Relaxed structures from a DFT study of F on O's site next to a vacancy of O in Ga2O3 (C2/m)

They can include metastable forms and reference structures, such as a clean host or a free molecule. Learned potentials proposed many of the starting structures, and made any amorphous part.

A periodic cell (FGa68O100, charge +1), relaxed in r2SCAN:
169
Lattice="-3.3555 -4.5596 -11.2827 -1.3864 -12.1589 5.6413 -10.8701 6.0794 -5.6413" pbc="T T T"
Ga -13.521 1.52 -15.26
O -13.079 -4.56 -13.482
O -13.05 -1.52 -13.488
O -13.044 1.517 -13.486
Ga -10.182 -3.045 -12.932
Ga -10.181 0.007 -12.949
O -9.204 -1.52 -12.652
O -9.21 -4.565 -12.545
Ga -13.444 -3.025 -12.353
Ga -13.455 -6.085 -12.343
Ga -13.401 -0.001 -12.324
O -11.526 -6.029 -11.62
O -5.373 -4.56 -11.645
O -11.529 -3.09 -11.623
O -11.508 -0.025 -11.635
O -7.442 -6.075 -10.956
O -13.57 -7.574 -10.916
O -13.671 -4.56 -10.933
O -7.442 -3.052 -10.929
O -13.561 -1.545 -10.92
Ga -11.887 -4.555 -10.272
Ga -11.664 -10.615 -10.237
Ga -11.664 -7.575 -10.242
Ga -5.565 -6.08 -10.24
Ga -5.57 -3.045 -10.233
Ga -11.651 -1.543 -10.239
Ga -11.675 1.497 -10.228
O -9.749 -7.437 -9.892
O -3.649 -6.076 -9.902
O -9.747 -1.664 -9.893
O -9.769 1.45 -9.901
Ga -8.923 -5.761 -9.83
Ga -8.78 -8.998 -9.617
Ga -8.804 -3.275 -9.611
Ga -8.793 -0.104 -9.623
O -12.022 -12.133 -9.082
O -12.008 -9.081 -9.082
O -5.927 -7.59 -9.077
O -11.997 -6.033 -9.082
O -5.925 -4.57 -9.071
O -11.982 -3.086 -9.079
O -5.921 -1.532 -9.069
O -12.015 -0.036 -9.076
O -12.014 3.024 -9.076
O -8.326 -12.161 -7.852
F -8.317 -6.08 -7.897
O -8.315 -0.011 -7.851
O -8.339 -9.086 -7.832
O -8.327 -3.067 -7.818
Ga -5.464 -13.686 -7.306
Ga -5.468 -10.636 -7.309
Ga -11.565 -9.111 -7.306
Ga -5.452 -7.592 -7.311
Ga -11.57 -6.07 -7.295
Ga -5.428 -4.559 -7.308
Ga -11.555 -3.045 -7.29
Ga -5.441 -1.527 -7.302
Ga -11.571 -0.004 -7.296
Ga -11.564 3.038 -7.296
O -10.531 -4.57 -7.067
O -4.478 -12.16 -7.025
O -10.578 -10.63 -7.012
O -4.475 -9.115 -7.018
O -10.561 -7.581 -7.036
O -4.445 -6.084 -7.008
O -4.44 -3.043 -7.011
O -10.575 -1.525 -7.004
O -10.575 1.514 -7.009
O -10.561 4.556 -7.017
Ga -8.681 -13.69 -6.68
Ga -8.672 -10.657 -6.701
Ga -2.525 -3.04 -6.69
Ga -8.659 -1.509 -6.7
Ga -8.667 1.514 -6.685
Ga -8.708 -7.678 -6.581
Ga -8.685 -4.473 -6.562
O -6.789 -13.683 -6
O -6.798 -10.631 -5.998
O -12.893 -9.121 -5.999
O -6.812 -7.573 -6.022
O -12.9 -6.076 -6.005
O -6.79 -4.581 -6.016
O -6.778 -1.529 -5.992
O -6.779 1.518 -5.992
O -8.845 -12.177 -5.286
O -8.85 -9.14 -5.254
O -8.852 -6.076 -5.33
O -2.689 -4.569 -5.278
O -2.694 -1.521 -5.286
O -8.833 0.002 -5.279
O -8.824 3.046 -5.274
O -8.835 -3.021 -5.239
Ga -6.972 -12.177 -4.59
Ga -6.959 -9.131 -4.575
Ga -13.066 -7.611 -4.589
Ga -6.923 -6.079 -4.602
Ga -6.928 -3.02 -4.572
Ga -6.944 0.014 -4.595
Ga -6.94 3.053 -4.586
O -5.039 -15.203 -4.263
O -5.065 -12.177 -4.268
O -5.06 -9.097 -4.272
O -11.146 -7.625 -4.28
O -5.022 -6.077 -4.273
O -11.148 -4.566 -4.295
O -5.027 -3.037 -4.272
O -11.173 -1.515 -4.26
O -5.037 0.013 -4.254
O -11.169 1.526 -4.258
Ga -4.049 -13.683 -3.979
Ga -4.128 -10.64 -3.963
Ga -10.198 -9.173 -3.952
Ga -4.031 -7.597 -3.98
Ga -10.175 -6.095 -3.974
Ga -4.03 -4.556 -3.978
Ga -10.194 -3.034 -3.952
Ga -4.038 -1.508 -3.991
Ga -10.176 0.005 -3.982
Ga -10.171 3.045 -3.982
O -7.294 -4.56 -3.451
O -7.295 -10.65 -3.429
O -7.313 -7.589 -3.45
O -7.293 -1.501 -3.428
O -7.284 1.525 -3.422
O -3.561 -13.675 -2.21
O -3.581 -10.64 -2.216
O -9.696 -9.128 -2.195
O -3.563 -7.603 -2.209
O -9.694 -6.074 -2.208
O -3.573 -4.556 -2.204
O -9.694 -3.033 -2.192
O -3.576 -1.516 -2.221
O -3.587 1.523 -2.215
Ga -6.832 -10.646 -1.654
Ga -6.832 -7.601 -1.673
Ga -6.825 -4.563 -1.673
Ga -6.837 -1.514 -1.662
O -5.837 -12.165 -1.368
O -5.838 -9.121 -1.391
O -5.836 -6.083 -1.39
O -11.955 -4.551 -1.383
O -5.849 -3.034 -1.378
Ga -3.894 0.003 -1.061
Ga -3.926 -12.16 -1.047
Ga -3.928 -9.118 -1.048
Ga -10.042 -7.598 -1.041
Ga -3.928 -6.076 -1.047
Ga -10.051 -4.558 -1.035
Ga -3.927 -3.03 -1.048
O -2.03 -9.13 -0.366
O -8.158 -7.584 -0.36
O -2.041 -6.076 -0.356
O -8.153 -4.53 -0.357
O -2.031 -3.035 -0.358
O -4.092 -10.639 0.352
O -4.094 -7.595 0.351
O -10.208 -6.061 0.362
O -4.099 -4.535 0.354
Ga -2.205 -10.642 1.047
Ga -2.213 -7.593 1.048
Ga -2.211 -4.551 1.045
O -6.417 -9.085 1.365
O -6.399 -5.999 1.379
Ga -5.434 -10.613 1.652
Ga -5.436 -7.547 1.655
O -2.531 -12.165 2.203
O -2.552 -9.124 2.197
O -2.574 -6.072 2.201
Ga -2.067 -12.16 3.981
